Relaxed crystal structures

SbSCl9 (C2/m), relaxed in r2SCAN+D4:
{"group": "C2/m", "cell": {"a": 12.529, "b": 7.784, "c": 13.838, "beta": 108.24}, "sites": [["Sb", "2a", 0, 0, 0], ["Sb", "2d", 0, 0.5, 0.5], ["S", "4i", 0.1536, 0, 0.7181], ["Cl", "4g", 0, 0.3027, 0], ["Cl", "4i", 0.0327, 0, 0.181], ["Cl", "4i", 0.2006, 0, 0.0335], ["Cl", "4i", 0.2146, 0, 0.6009], ["Cl", "4i", 0.3027, 0, 0.4113], ["Cl", "8j", 0.0294, 0.2822, 0.3885], ["Cl", "8j", 0.2307, 0.1987, 0.8025]]}

SbSeCl9 (C2/m), relaxed in r2SCAN+D4:
{"group": "C2/m", "cell": {"a": 12.575, "b": 7.77, "c": 14.135, "beta": 107.96}, "sites": [["Sb", "2a", 0, 0, 0], ["Sb", "2d", 0, 0.5, 0.5], ["Se", "4i", 0.1329, 0, 0.7156], ["Cl", "4g", 0, 0.3024, 0], ["Cl", "4i", 0.0393, 0, 0.1801], ["Cl", "4i", 0.1972, 0, 0.0265], ["Cl", "4i", 0.2089, 0, 0.5989], ["Cl", "4i", 0.3071, 0, 0.4088], ["Cl", "8j", 0.0356, 0.2813, 0.3927], ["Cl", "8j", 0.2206, 0.2086, 0.8049]]}

SbCl5 (P63/mmc), relaxed in r2SCAN+D4:
{"group": "P6_3/mmc", "cell": {"a": 7.404, "c": 7.937}, "sites": [["Sb", "2c", "1/3", "2/3", 0.25], ["Cl", "4f", "1/3", "2/3", 0.5471], ["Cl", "6h", 0.1535, 0.307, 0.25]]}

SbOCl9 (R3), relaxed in r2SCAN+D4:
{"group": "R3", "cell": {"a": 10.127, "c": 9.881}, "sites": [["Sb", "3a", 0, 0, 0], ["O", "3a", 0, 0, 0.5655], ["Cl", "9b", 0.1744, 0.1961, 0.1656], ["Cl", "9b", -0.1815, -0.2097, -0.1207], ["Cl", "9b", 0.2018, 0.1245, 0.5147]]}

SbOCl7 (Cm), relaxed in r2SCAN+D4:
{"group": "Cm", "cell": {"a": 8.627, "b": 10.629, "c": 6.523, "beta": 123.78}, "sites": [["Sb", "2a", 0, 0, 0], ["O", "2a", 0.297, 0, 0.0535], ["Cl", "2a", -0.2971, 0, -0.0802], ["Cl", "4b", 0.4328, 0.1375, 0.1663], ["Cl", "4b", 0.1266, 0.15, 0.3312], ["Cl", "4b", -0.0459, 0.1585, -0.2756]]}

SbOCl5 (P-1), relaxed in r2SCAN+D4:
{"group": "P-1", "cell": {"a": 6.183, "b": 7.021, "c": 9.199, "alpha": 107.13, "beta": 109.72, "gamma": 92.69}, "sites": [["Sb", "2i", 0.1018, 0.0123, 0.2104], ["O", "2i", 0.1574, 0.1398, 0.0357], ["Cl", "2i", 0.2371, 0.396, 0.0942], ["Cl", "2i", 0.406, 0.2319, 0.4334], ["Cl", "2i", -0.0275, -0.2082, 0.3192], ["Cl", "2i", -0.1615, 0.2296, 0.2506], ["Cl", "2i", 0.3668, -0.2008, 0.1448]]}

SbOCl4 (P1), relaxed in r2SCAN+D3:
{"group": "P1", "cell": {"a": 6.176, "b": 6.534, "c": 8.81, "alpha": 104.8, "beta": 83.75, "gamma": 116.89}, "sites": [["Sb", "1a", 0, 0.059, 0.184], ["Sb", "1a", -0.0069, -0.0646, -0.1836], ["O", "1a", -0.2036, -0.024, 0.0011], ["O", "1a", 0.2338, 0.2143, 0], ["Cl", "1a", 0.5386, 0.3393, -0.0017], ["Cl", "1a", 0.0698, -0.289, -0.0003], ["Cl", "1a", -0.0173, 0.4102, 0.3029], ["Cl", "1a", -0.0247, 0.2113, -0.2953], ["Cl", "1a", 0.3313, 0.1336, 0.3278], ["Cl", "1a", 0.316, -0.0964, -0.3311], ["Cl", "1a", -0.3011, -0.1825, 0.3247], ["Cl", "1a", -0.3127, -0.4015, -0.3261]]}

Sb2OCl8 (P-1), relaxed in r2SCAN+D3:
{"group": "P-1", "cell": {"a": 6.755, "b": 10.45, "c": 9.485, "alpha": 74.59, "beta": 111.14, "gamma": 93.24}, "sites": [["Sb", "2i", 0.0253, -0.0377, 0.2009], ["Sb", "2i", 0.4897, 0.5241, 0.2597], ["O", "2i", 0.1201, 0.0914, 0.0189], ["Cl", "2i", 0.1603, 0.2561, 0.0168], ["Cl", "2i", 0.2163, 0.0658, 0.3936], ["Cl", "2i", -0.119, -0.2144, 0.3359], ["Cl", "2i", -0.2764, 0.0992, 0.1257], ["Cl", "2i", 0.3296, -0.1693, 0.2545], ["Cl", "2i", 0.2461, 0.5151, 0.0043], ["Cl", "2i", 0.6351, 0.3091, 0.335], ["Cl", "2i", 0.2272, 0.4661, 0.3775]]}

Sb2OCl8 (P-1), relaxed in r2SCAN+D4:
{"group": "P-1", "cell": {"a": 6.781, "b": 10.51, "c": 9.482, "alpha": 74.61, "beta": 110.61, "gamma": 93.14}, "sites": [["Sb", "2i", 0.026, -0.039, 0.2013], ["Sb", "2i", 0.4892, 0.5228, 0.2589], ["O", "2i", 0.1197, 0.0907, 0.0188], ["Cl", "2i", 0.1597, 0.254, 0.0179], ["Cl", "2i", 0.2172, 0.0627, 0.3936], ["Cl", "2i", -0.1175, -0.215, 0.3367], ["Cl", "2i", -0.2727, 0.0971, 0.1297], ["Cl", "2i", 0.3269, -0.1699, 0.2508], ["Cl", "2i", 0.2465, 0.5128, 0.0058], ["Cl", "2i", 0.6324, 0.3086, 0.3346], ["Cl", "2i", 0.2287, 0.467, 0.3788]]}

SbOCl5 (R3), relaxed in r2SCAN+D3:
{"group": "R3", "cell": {"a": 11.099, "c": 16.62}, "sites": [["Sb", "3a", 0, 0, 0.11], ["Sb", "3a", 0, 0, -0.08], ["Sb", "3a", 0, 0, 0.4677], ["O", "9b", 0.0866, 0.147, 0.0154], ["Cl", "9b", 0.0964, 0.3106, 0.023], ["Cl", "9b", 0.2111, 0.1105, 0.1745], ["Cl", "9b", 0.2115, 0.0987, -0.1443], ["Cl", "9b", -0.2013, -0.1118, 0.376], ["Cl", "9b", 0.2044, 0.1134, 0.5445]]}

Sb2OCl8 (C2/m), relaxed in r2SCAN+D4:
{"group": "C2/m", "cell": {"a": 11.45, "b": 11.001, "c": 10.392, "beta": 106.88}, "sites": [["Sb", "4i", 0.0986, 0, -0.0886], ["Sb", "4i", -0.2118, 0, -0.3067], ["O", "4i", -0.0909, 0, -0.1067], ["Cl", "4i", 0.0104, 0, -0.337], ["Cl", "4i", 0.302, 0, -0.0941], ["Cl", "4i", -0.286, 0, -0.5419], ["Cl", "4i", -0.393, 0, -0.2502], ["Cl", "8j", 0.1004, 0.2103, -0.0909], ["Cl", "8j", -0.1968, 0.2107, -0.3022]]}

Sb2OCl8 (P1), relaxed in r2SCAN+D4:
{"group": "P1", "cell": {"a": 6.161, "b": 6.398, "c": 8.952, "alpha": 104.35, "beta": 82.96, "gamma": 119.09}, "sites": [["Sb", "1a", 0, 0.06, 0.186], ["Sb", "1a", -0.0033, -0.0603, -0.1804], ["O", "1a", -0.1889, -0.0023, 0.0047], ["Cl", "1a", 0.346, 0.292, 0.0006], ["Cl", "1a", 0.0568, -0.2902, 0.0011], ["Cl", "1a", -0.0197, 0.4124, 0.3124], ["Cl", "1a", -0.0261, 0.2103, -0.2995], ["Cl", "1a", 0.314, 0.1176, 0.336], ["Cl", "1a", 0.3028, -0.1141, -0.3373], ["Cl", "1a", -0.329, -0.2116, 0.3106], ["Cl", "1a", -0.3353, -0.4144, -0.3046]]}
